Relaxed crystal structures

ZrTiS6 (Pm), relaxed in r2SCAN+rVV10:
{"group": "Pm", "cell": {"a": 5.079, "b": 3.523, "c": 8.921, "beta": 97.37}, "sites": [["Zr", "1a", 0, 0, 0], ["Ti", "1b", 0.4313, 0.5, 0.6927], ["S", "1a", 0.1923, 0, 0.528], ["S", "1a", 0.476, 0, 0.8923], ["S", "1a", 0.5917, 0, 0.5251], ["S", "1b", 0.248, 0.5, 0.1791], ["S", "1b", 0.8409, 0.5, 0.1833], ["S", "1b", 0.9518, 0.5, 0.7878]]}

ZrTiSe4 (P2/m), relaxed in r2SCAN+rVV10:
{"group": "P2/m", "cell": {"a": 6.37, "b": 3.675, "c": 6.113, "beta": 90.05}, "sites": [["Zr", "1a", 0, 0, 0], ["Ti", "1e", 0.5, 0.5, 0], ["Se", "2m", 0.3455, 0, 0.248], ["Se", "2n", 0.8212, 0.5, 0.2564]]}

NiZr2S4 (Cm), relaxed in r2SCAN+rVV10:
{"group": "Cm", "cell": {"a": 13.153, "b": 3.673, "c": 6.288, "beta": 118.53}, "sites": [["Zr", "2a", 0, 0, 0], ["Zr", "2a", 0.5041, 0, 0.4927], ["Ni", "2a", 0.1768, 0, 0.5037], ["S", "2a", 0.1287, 0, 0.7954], ["S", "2a", 0.6335, 0, 0.2899], ["S", "2a", 0.873, 0, 0.202], ["S", "2a", 0.3733, 0, 0.7041]]}

NiZrTiS4 (Cm), relaxed in r2SCAN+rVV10:
{"group": "Cm", "cell": {"a": 12.986, "b": 3.582, "c": 6.169, "beta": 117.41}, "sites": [["Zr", "2a", 0, 0, 0], ["Ti", "2a", 0.5148, 0, 0.4999], ["Ni", "2a", 0.1838, 0, 0.5076], ["S", "2a", 0.13, 0, 0.79], ["S", "2a", 0.6347, 0, 0.2916], ["S", "2a", 0.8856, 0, 0.234], ["S", "2a", 0.3782, 0, 0.6959]]}

NiTi2S4 (Cm), relaxed in r2SCAN+rVV10:
{"group": "Cm", "cell": {"a": 12.807, "b": 3.483, "c": 5.96, "beta": 117.5}, "sites": [["Ti", "2a", 0, 0, 0], ["Ti", "2a", 0.5116, 0, 0.4954], ["Ni", "2a", 0.1854, 0, 0.5095], ["S", "2a", 0.1287, 0, 0.798], ["S", "2a", 0.6312, 0, 0.2746], ["S", "2a", 0.8829, 0, 0.2127], ["S", "2a", 0.3803, 0, 0.7054]]}

NiZrS2 (C2/m), relaxed in r2SCAN+rVV10:
{"group": "C2/m", "cell": {"a": 13.231, "b": 3.652, "c": 6.286, "beta": 116.95}, "sites": [["Zr", "2a", 0, 0, 0], ["Zr", "2d", 0, 0.5, 0.5], ["Ni", "4i", 0.1754, 0, 0.5066], ["S", "4i", 0.1283, 0, 0.7982], ["S", "4i", 0.6307, 0, 0.2845]]}

NiZrS2 (C2/m), relaxed in r2SCAN:
{"group": "C2/m", "cell": {"a": 13.387, "b": 3.725, "c": 6.266, "beta": 119.29}, "sites": [["Zr", "4i", 0.7452, 0, 0.2533], ["Ni", "4i", 0.9231, 0, 0.7518], ["S", "4i", 0.8783, 0, 0.0536], ["S", "4i", 0.3824, 0, 0.5441]]}

PdTi2S4 (Cm), relaxed in r2SCAN:
{"group": "Cm", "cell": {"a": 13.715, "b": 3.51, "c": 6.147, "beta": 116.06}, "sites": [["Ti", "2a", 0, 0, 0], ["Ti", "2a", 0.5305, 0, 0.5027], ["Pd", "2a", 0.2049, 0, 0.5316], ["S", "2a", 0.1251, 0, 0.7948], ["S", "2a", 0.6229, 0, 0.2441], ["S", "2a", 0.9058, 0, 0.2364], ["S", "2a", 0.4, 0, 0.7116]]}

NiZrS2 (P2/m), relaxed in r2SCAN+rVV10:
{"group": "P2/m", "cell": {"a": 6.278, "b": 3.678, "c": 5.83, "beta": 88.93}, "sites": [["Zr", "1a", 0, 0, 0], ["Zr", "1e", 0.5, 0.5, 0], ["Ni", "2m", 0.6601, 0, 0.3471], ["S", "2m", 0.3196, 0, 0.2622], ["S", "2n", 0.8339, 0.5, 0.2611]]}
